Relaxed structures from a DFT study of As on Si's site at the stacking fault (4,1) on (0001) in SiC (P63mc); 4H polytype

They can include metastable forms, forms that only their symmetry keeps from distorting, and reference structures, such as a clean host or a free molecule. Many lattices were held, and may come from another functional. Learned potentials proposed many of the starting structures, and made any amorphous part.

A periodic cell with the fault and a point defect at one site (1 As, 108 C and 107 Si atoms, charge +1), relaxed in r2SCAN:
216
Lattice="9.2277 -5.3276 0 0 10.6552 0 0 0 22.6585" pbc="T T T"
C 7.689 -2.663 1.892
C 3.076 -0.037 1.882
C 6.153 -0.001 1.893
C 9.226 0 1.892
C 1.507 2.681 1.882
C 4.646 2.681 1.882
C 7.691 2.665 1.892
C 3.076 5.328 1.893
C 6.154 5.327 1.892
C 1.539 7.989 1.892
C 4.614 7.989 1.891
C 0 10.654 1.893
Si 6.152 -3.552 2.521
Si 9.201 -3.563 2.528
Si 4.637 -0.906 2.528
Si 7.693 -0.89 2.522
As 3.076 1.775 2.526
Si 6.179 1.764 2.528
Si 7.688 4.438 2.522
Si 1.534 4.468 2.528
Si 4.618 4.468 2.528
Si 0 7.103 2.521
Si 3.076 7.106 2.522
Si 1.515 9.749 2.528
C 6.152 -3.552 4.405
C 4.615 -0.889 4.407
C 7.691 -0.889 4.406
C -0.001 1.775 4.407
C 6.153 1.775 4.407
C 1.538 4.44 4.407
C 4.614 4.44 4.407
C 7.689 4.439 4.406
C 0 7.103 4.405
C 3.076 7.104 4.406
C 1.538 9.766 4.407
C 3.076 1.775 4.451
Si 6.156 -1.779 5.046
Si 9.226 -1.775 5.046
Si 7.694 0.885 5.046
Si 9.224 3.548 5.046
Si 6.155 3.553 5.046
Si 1.538 6.22 5.046
Si 4.615 6.22 5.046
Si 7.685 6.213 5.046
Si 3.076 8.876 5.046
Si 1.515 0.874 5.059
Si 4.637 0.874 5.059
Si 3.076 3.578 5.059
C 7.69 -4.44 6.933
C 3.076 -1.776 6.933
C 6.152 -1.777 6.932
C 1.538 0.887 6.937
C 4.614 0.887 6.937
C 7.69 0.887 6.933
C 0 3.551 6.933
C 3.076 3.551 6.937
C 6.152 3.551 6.933
C 1.538 6.215 6.932
C 4.614 6.215 6.933
C 0 8.879 6.933
Si 6.152 -3.552 7.563
Si 9.225 -3.551 7.565
Si 4.614 -0.892 7.565
Si 7.689 -0.888 7.563
Si 3.076 1.775 7.567
Si 6.155 1.777 7.565
Si 1.535 4.441 7.565
Si 4.617 4.441 7.565
Si 7.691 4.439 7.563
Si 0 7.103 7.563
Si 3.076 7.102 7.563
Si 1.538 9.763 7.565
C 6.152 -3.552 9.445
C 1.538 -0.888 9.445
C 4.614 -0.888 9.446
C 7.69 -0.888 9.445
C 0 1.776 9.446
C 3.076 1.776 9.446
C 6.152 1.776 9.445
C 1.538 4.44 9.445
C 4.614 4.44 9.446
C 7.69 4.44 9.445
C 0 7.103 9.445
C 3.076 7.103 9.445
Si 4.614 -2.664 10.075
Si 7.69 -2.664 10.075
Si 0 0 10.075
Si 3.076 -0.001 10.075
Si 6.152 0 10.075
Si 1.538 2.664 10.075
Si 4.615 2.664 10.075
Si 7.691 2.664 10.075
Si 0 5.328 10.075
Si 3.076 5.328 10.075
Si 6.153 5.328 10.075
Si 1.538 7.991 10.075
C 4.614 -2.664 11.959
C 7.69 -2.664 11.959
C 0 0 11.959
C 3.076 0 11.959
C 6.152 0 11.959
C 1.538 2.664 11.959
C 4.614 2.664 11.959
C 7.69 2.664 11.959
C 0 5.328 11.959
C 3.076 5.328 11.959
C 6.152 5.328 11.959
C 1.538 7.991 11.959
Si 7.69 -4.439 12.585
Si 3.076 -1.776 12.585
Si 6.152 -1.776 12.585
Si 1.538 0.888 12.585
Si 4.614 0.888 12.585
Si 7.69 0.888 12.585
Si 0 3.552 12.585
Si 3.076 3.552 12.585
Si 6.152 3.552 12.585
Si 1.538 6.216 12.585
Si 4.614 6.215 12.585
Si 0.001 8.879 12.585
C 7.69 -4.439 14.472
C 3.077 -1.776 14.472
C 6.152 -1.776 14.472
C 1.538 0.888 14.472
C 4.614 0.888 14.472
C 7.69 0.888 14.472
C 0.001 3.552 14.472
C 3.076 3.552 14.472
C 6.152 3.552 14.472
C 1.538 6.216 14.472
C 4.614 6.216 14.472
C 0.001 8.88 14.472
Si 6.152 -3.552 15.1
Si 1.539 -0.888 15.1
Si 4.614 -0.888 15.1
Si 7.69 -0.888 15.1
Si 0.001 1.776 15.1
Si 3.076 1.776 15.1
Si 6.152 1.776 15.1
Si 1.539 4.44 15.1
Si 4.614 4.44 15.1
Si 7.69 4.44 15.1
Si 0.001 7.104 15.1
Si 3.076 7.103 15.1
C 6.152 -3.552 16.994
C 1.538 -0.888 16.994
C 4.614 -0.888 16.995
C 7.69 -0.888 16.994
C 0.001 1.776 16.994
C 3.076 1.776 16.995
C 6.152 1.776 16.994
C 1.538 4.44 16.995
C 4.614 4.44 16.994
C 7.69 4.44 16.994
C 0 7.103 16.994
C 3.076 7.103 16.994
Si 7.69 -4.44 17.618
Si 3.076 -1.776 17.618
Si 6.153 -1.776 17.618
Si 1.538 0.888 17.618
Si 4.614 0.888 17.618
Si 7.69 0.888 17.618
Si 0 3.552 17.618
Si 3.076 3.552 17.618
Si 6.153 3.552 17.618
Si 1.538 6.216 17.618
Si 4.614 6.216 17.618
Si 0 8.879 17.618
C 7.69 -4.44 19.515
C 3.076 -1.776 19.515
C 6.153 -1.777 19.515
C 1.538 0.887 19.517
C 4.614 0.888 19.517
C 7.691 0.887 19.515
C 0 3.552 19.516
C 3.076 3.552 19.517
C 6.152 3.552 19.515
C 1.538 6.216 19.515
C 4.614 6.216 19.515
C 0 8.879 19.515
Si 6.152 -3.552 20.134
Si 9.226 -3.552 20.131
Si 4.616 -0.89 20.131
Si 7.69 -0.888 20.134
Si 3.076 1.775 20.129
Si 6.154 1.775 20.131
Si 1.538 4.441 20.131
Si 4.615 4.441 20.131
Si 7.69 4.439 20.134
Si 0 7.103 20.134
Si 3.076 7.103 20.134
Si 1.537 9.765 20.131
C 6.152 -3.552 22.027
C 9.226 -3.553 22.026
C 4.616 -0.89 22.025
C 7.69 -0.888 22.027
C 3.076 1.775 22.034
C 6.155 1.775 22.026
C 1.538 4.442 22.025
C 4.615 4.442 22.025
C 7.691 4.439 22.027
C 0 7.103 22.026
C 3.076 7.102 22.027
C 1.537 9.765 22.026
Si 3.076 -0.009 22.627
Si 1.531 2.668 22.627
Si 4.622 2.668 22.627
Si 7.688 -2.663 22.652
Si 6.153 -0.001 22.652
Si 9.226 0.001 22.652
Si 7.693 2.664 22.652
Si 3.076 5.329 22.652
Si 6.154 5.329 22.652
Si 1.538 7.988 22.652
Si 4.615 7.988 22.652
Si -0.001 10.654 22.652

A periodic cell with the fault and a point defect at one site (1 As, 108 C and 107 Si atoms, charge +1), relaxed in r2SCAN:
216
Lattice="9.2277 -5.3276 0 0 10.6552 0 0 0 22.6585" pbc="T T T"
Si 4.612 -2.663 0.005
Si 7.668 -2.646 0.009
As 0 -0.001 0
Si 3.103 0.009 0.009
Si 6.152 -0.001 0.003
Si 7.685 2.635 0.009
Si 1.56 2.682 0.009
Si 4.615 2.664 0.005
Si 0 5.325 0.005
Si 3.076 5.327 0.003
Si 6.125 5.337 0.009
Si 1.543 7.963 0.009
C 4.614 -2.665 1.895
C 7.689 -2.664 1.895
C 0 -0.001 1.937
C 3.077 0 1.895
C 6.152 -0.001 1.894
C 1.539 2.664 1.895
C 4.614 2.663 1.895
C 7.69 2.662 1.895
C 0 5.327 1.895
C 3.076 5.327 1.894
C 6.151 5.327 1.895
C 1.538 7.99 1.895
Si 6.149 -3.551 2.529
Si 1.561 -0.902 2.539
Si 4.618 -0.891 2.527
Si 7.689 -0.884 2.527
Si 0 1.802 2.539
Si 3.078 1.777 2.529
Si 6.148 1.772 2.527
Si 1.538 4.444 2.527
Si 4.61 4.437 2.527
Si 7.667 4.426 2.539
Si 0 7.1 2.529
Si 3.08 7.1 2.527
C 6.151 -3.552 4.408
C 1.538 -0.888 4.41
C 4.614 -0.888 4.407
C 7.69 -0.888 4.407
C 0 1.775 4.41
C 3.076 1.776 4.408
C 6.152 1.775 4.407
C 1.538 4.439 4.407
C 4.614 4.439 4.407
C 7.69 4.439 4.41
C 0 7.103 4.408
C 3.076 7.103 4.407
Si 7.687 -4.439 5.046
Si 3.079 -1.778 5.046
Si 6.152 -1.776 5.044
Si 1.541 0.889 5.046
Si 4.614 0.887 5.044
Si 7.689 0.887 5.044
Si 6.148 3.549 5.046
Si 0 3.555 5.046
Si 3.076 3.552 5.044
Si 1.538 6.215 5.044
Si 4.613 6.215 5.044
Si 0 8.876 5.046
C 7.69 -4.44 6.932
C 3.076 -1.776 6.932
C 6.152 -1.776 6.932
C 1.538 0.888 6.932
C 4.614 0.888 6.932
C 7.69 0.888 6.932
C 0 3.551 6.932
C 3.076 3.552 6.932
C 6.152 3.552 6.932
C 1.538 6.215 6.932
C 4.614 6.215 6.932
C 0 8.879 6.932
Si 6.151 -3.552 7.56
Si 1.538 -0.888 7.56
Si 4.614 -0.888 7.559
Si 7.69 -0.888 7.56
Si 0 1.776 7.56
Si 3.076 1.776 7.559
Si 6.152 1.775 7.56
Si 1.538 4.44 7.56
Si 4.614 4.44 7.56
Si 7.69 4.44 7.56
Si 0 7.103 7.56
Si 3.076 7.103 7.56
C 6.152 -3.552 9.444
C 1.538 -0.888 9.443
C 4.614 -0.888 9.443
C 7.69 -0.888 9.444
C 0 1.776 9.443
C 3.076 1.776 9.443
C 6.152 1.776 9.444
C 1.538 4.44 9.443
C 4.614 4.44 9.444
C 7.69 4.44 9.443
C 0 7.103 9.444
C 3.076 7.103 9.444
Si 4.614 -2.664 10.07
Si 7.69 -2.664 10.07
Si 0 0 10.07
Si 3.076 0 10.07
Si 6.152 0 10.07
Si 1.538 2.664 10.07
Si 4.614 2.664 10.07
Si 7.69 2.664 10.07
Si 0 5.327 10.07
Si 3.076 5.328 10.07
Si 6.152 5.327 10.07
Si 1.538 7.991 10.07
C 4.614 -2.664 11.958
C 7.69 -2.664 11.958
C 0 0 11.957
C 3.076 0 11.957
C 6.152 0 11.958
C 1.538 2.664 11.958
C 4.614 2.664 11.957
C 7.69 2.664 11.957
C 0 5.328 11.958
C 3.076 5.328 11.958
C 6.152 5.328 11.958
C 1.538 7.992 11.957
Si 7.69 -4.44 12.58
Si 3.076 -1.776 12.581
Si 6.152 -1.776 12.581
Si 1.538 0.888 12.58
Si 4.614 0.888 12.581
Si 7.69 0.888 12.581
Si 0 3.552 12.581
Si 3.076 3.552 12.581
Si 6.152 3.552 12.58
Si 1.538 6.216 12.581
Si 4.614 6.216 12.581
Si 0 8.88 12.58
C 7.69 -4.44 14.47
C 3.076 -1.776 14.47
C 6.152 -1.776 14.47
C 1.538 0.888 14.47
C 4.614 0.888 14.47
C 7.69 0.888 14.47
C 0 3.552 14.471
C 3.076 3.552 14.47
C 6.152 3.552 14.47
C 1.538 6.216 14.47
C 4.614 6.216 14.47
C 0 8.879 14.47
Si 6.151 -3.551 15.096
Si 1.538 -0.888 15.095
Si 4.614 -0.888 15.096
Si 7.689 -0.888 15.096
Si 0 1.776 15.095
Si 3.076 1.776 15.096
Si 6.152 1.776 15.096
Si 1.538 4.44 15.096
Si 4.614 4.44 15.096
Si 7.689 4.439 15.095
Si 0 7.103 15.096
Si 3.076 7.103 15.096
C 6.151 -3.552 16.993
C 1.538 -0.888 16.993
C 4.614 -0.888 16.993
C 7.689 -0.888 16.993
C 0 1.776 16.993
C 3.077 1.776 16.993
C 6.151 1.775 16.993
C 1.538 4.44 16.993
C 4.613 4.44 16.993
C 7.689 4.439 16.993
C 0 7.103 16.993
C 3.076 7.103 16.993
Si 7.688 -4.439 17.61
Si 3.078 -1.777 17.613
Si 6.152 -1.776 17.616
Si 1.539 0.889 17.61
Si 4.614 0.887 17.616
Si 7.689 0.888 17.616
Si 0 3.554 17.613
Si 3.076 3.552 17.616
Si 6.149 3.55 17.613
Si 1.538 6.215 17.616
Si 4.614 6.215 17.616
Si 0 8.878 17.61
C 7.689 -4.44 19.513
C 3.079 -1.778 19.514
C 6.152 -1.776 19.515
C 1.539 0.888 19.513
C 4.613 0.887 19.515
C 7.689 0.888 19.515
C 6.148 3.549 19.514
C 0 3.555 19.514
C 3.075 3.551 19.515
C 1.538 6.215 19.515
C 4.614 6.215 19.515
C 0 8.878 19.513
Si 6.149 -3.55 20.134
Si 1.543 -0.891 20.104
Si 4.616 -0.888 20.134
Si 7.688 -0.887 20.134
Si 0 1.781 20.104
Si 3.079 1.777 20.134
Si 6.151 1.773 20.134
Si 1.54 4.441 20.134
Si 4.611 4.44 20.134
Si 7.685 4.436 20.104
Si 0 7.099 20.134
Si 3.076 7.101 20.134
C 6.151 -3.552 22.027
C 1.573 -0.909 22.011
C 4.616 -0.89 22.025
C 7.69 -0.886 22.025
C 0 1.815 22.011
C 3.076 1.775 22.027
C 6.149 1.775 22.025
C 1.537 4.442 22.025
C 4.612 4.437 22.025
C 7.655 4.419 22.011
C 0 7.102 22.027
C 3.079 7.102 22.025
